Relaxed surfaces of CsFeAlH6 (C2/m)

Miller indices refer to the conventional cell with roughly a = 7.7 Å, b = 7.8 Å, c = 4.4 Å, beta = 107.9°. A slab's termination, or an adsorbate's site, needn't be the most stable one. Unless it was free, the lattice is the bulk crystal's, which may come from another functional.

A (010) slab (3 Al, 3 Cs, 3 Fe and 18 H atoms), relaxed in r2SCAN+rVV10:
27
Lattice="4.3608 0 0 -1.9632 7.3425 0 0 0 26.4647" pbc="T T F"
H 0.888 0.647 8.166
H 1.509 6.696 8.166
Fe 0 0 9.323
Al 2.18 0 9.272
H 3.453 1.324 9.318
H -1.055 6.018 9.318
Cs 1.199 3.671 9.378
H 0.923 0.665 10.439
H 1.474 6.677 10.439
H 0.29 2.993 12.112
H 2.108 4.349 12.112
Cs 0 0 13.232
H 2.111 2.357 13.232
Al -0.982 3.671 13.232
Fe 1.199 3.671 13.232
H 0.287 4.986 13.232
H 0.29 2.993 14.353
H 2.108 4.349 14.353
H 0.923 0.665 16.026
H 1.474 6.677 16.026
Fe 0 0 17.142
H 3.453 1.324 17.147
Cs 1.199 3.671 17.087
H -1.055 6.018 17.147
Al 2.18 0 17.192
H 0.888 0.647 18.299
H 1.509 6.696 18.299

A (100) slab (3 Al, 3 Cs, 3 Fe and 18 H atoms), relaxed in r2SCAN+rVV10:
27
Lattice="4.3608 0 0 0 7.8359 0 0 0 26.3575" pbc="T T F"
H 3.531 0 8.212
H 0.942 1.134 8.849
H 0.942 6.702 8.849
Fe 0.047 0 9.54
Al 2.228 0 9.459
Cs 4.25 3.918 9.579
H 3.493 1.113 10.219
H 3.493 6.723 10.219
H 0.982 0 10.837
H 2.247 3.918 11.862
H 4.071 2.792 12.513
H 4.071 5.044 12.513
Cs 3.162 0 13.179
Al 0.982 3.918 13.179
Fe 3.162 3.918 13.179
H 2.253 2.792 13.845
H 2.253 5.044 13.845
H 4.077 3.918 14.495
H 0.981 0 15.521
H 2.831 1.113 16.139
H 2.831 6.723 16.139
Fe 1.917 0 16.818
Cs 2.074 3.918 16.778
Al 4.096 0 16.898
H 1.021 1.134 17.509
H 1.021 6.702 17.509
H 2.793 0 18.145

A (130) slab (10 Al, 10 Cs, 10 Fe and 60 H atoms), relaxed in r2SCAN+rVV10:
90
Lattice="8.7216 0 0 -0.7645 11.6899 0 0 0 28.7931" pbc="T T F"
H 1.002 0.101 8.191
H 5.319 0.076 8.188
Cs 1.413 3.149 8.495
H 2.81 10.499 8.643
H 7.155 10.612 8.607
H 3.543 1.064 9.054
H 7.956 1.152 9.061
Al 1.523 11.501 9.448
Al 5.868 11.641 9.406
Fe 3.695 11.519 9.508
Fe -0.662 11.574 9.493
H 0.223 10.298 9.921
H 4.651 10.316 9.939
H 5.356 0.872 10.315
H 1.046 0.841 10.356
H 2.048 5.137 10.604
H 6.377 5.102 10.639
H 7.119 11.331 10.747
Cs 2.444 8.267 10.834
Cs 6.74 8.302 10.788
H 2.772 11.266 10.787
H 0.205 3.845 11.029
H 4.596 3.874 11.054
H 0.216 6.085 11.489
H 4.571 6.106 11.536
Fe 1.127 4.829 11.874
Al 3.316 4.819 11.922
Al 7.661 4.826 11.907
Fe 5.487 4.856 11.943
H 2.03 3.566 12.265
H 6.393 3.596 12.348
H 2.024 5.807 12.75
H 6.418 5.842 12.786
Cs -0.077 1.325 13.099
Cs 4.319 1.332 13.074
H 3.309 9.807 13.119
H 7.667 9.799 13.114
H 0.241 4.546 13.165
H 4.572 4.576 13.227
H 1.49 8.52 13.58
H 5.85 8.52 13.582
H 1.486 10.779 13.944
H 5.846 10.779 13.947
Al 0.217 9.544 14.395
Fe 2.398 9.544 14.397
Al 4.578 9.544 14.398
Fe 6.758 9.544 14.397
H 3.309 8.309 14.849
H 7.671 8.309 14.846
H 3.305 10.568 15.213
H 7.667 10.569 15.211
H 0.987 2.822 15.566
H 5.319 2.852 15.628
Cs 1.241 6.066 15.719
Cs 5.637 6.073 15.694
H 1.486 9.282 15.674
H 5.85 9.289 15.679
H 3.536 1.591 16.043
H 7.863 1.557 16.007
H 7.888 3.802 16.445
H 3.53 3.832 16.528
Fe 0.073 2.542 16.85
Al 2.244 2.58 16.872
Fe 4.432 2.569 16.919
Al 6.62 2.572 16.886
H 0.989 1.292 17.257
H 5.344 1.314 17.304
H 0.963 3.524 17.739
H 5.355 3.553 17.764
H 2.023 7.822 18.006
H 6.398 7.757 18.046
Cs 2.352 10.821 17.959
Cs 6.777 10.786 18.005
H 3.512 2.262 18.189
H 7.904 2.296 18.154
H 4.514 6.557 18.437
H 0.204 6.527 18.478
H 0.145 8.772 18.855
H 4.572 8.79 18.872
Fe 5.457 7.514 19.3
Fe 1.101 7.569 19.285
Al 3.272 7.588 19.345
Al 7.648 7.448 19.387
H 6.325 6.246 19.732
H 2.017 6.335 19.739
H 6.362 8.476 20.186
H 1.985 8.589 20.151
Cs 4.147 4.249 20.298
H 0.241 7.323 20.605
H 4.558 7.297 20.602

A (110) slab (6 Al, 6 Cs, 6 Fe and 36 H atoms), relaxed in r2SCAN+rVV10:
54
Lattice="6.2311 0 0 -1.8053 7.5152 0 0 0 32.4537" pbc="T T F"
Cs 3.672 1.242 8.564
H 3.77 6.854 9.544
H 1.465 3.102 9.587
H 3.527 3.97 9.937
H 1.272 0.318 9.994
H 1.64 5.138 10.447
H 5.567 1.431 10.567
Fe 2.238 3.718 10.848
Al 3.379 5.576 10.8
Al 1.053 1.893 10.91
Fe 4.4 7.512 10.857
H 2.814 2.28 11.236
H -1.169 6.107 11.189
H 3.106 7.166 11.719
H 0.936 3.484 11.768
H 2.966 4.361 12.109
H 0.654 0.613 12.162
Cs 0.702 6.1 13.498
Cs 4.667 2.326 13.583
H 0.132 0.263 14.967
H 2.335 4.02 14.974
H 2.138 1.196 15.261
H 4.354 4.938 15.256
H 0.258 2.288 15.966
H 2.483 6.048 15.95
Fe 0.909 0.856 16.227
Al 2.005 2.74 16.237
Fe 3.122 4.614 16.227
Al 4.238 6.487 16.217
H 3.76 3.18 16.504
H -0.246 6.939 16.487
H 5.91 0.516 17.193
H 1.889 4.289 17.198
H 1.685 1.449 17.487
H 3.909 5.208 17.48
Cs 1.577 6.901 18.87
Cs -0.69 3.127 18.956
H 1.164 1.099 20.291
H 3.277 4.867 20.345
H 3.138 2.062 20.734
H -0.923 5.743 20.686
H 3.43 6.947 21.218
H 1.181 3.121 21.265
Al -1.041 7.335 21.544
Fe 1.844 1.715 21.597
Fe 4.006 5.509 21.606
Al 2.864 3.651 21.654
H 2.482 0.281 21.886
H 4.603 4.089 22.006
H 0.546 1.394 22.459
H 2.716 5.257 22.517
H 2.474 2.373 22.91
H -1.453 6.125 22.867
Cs 4.377 0.47 23.89
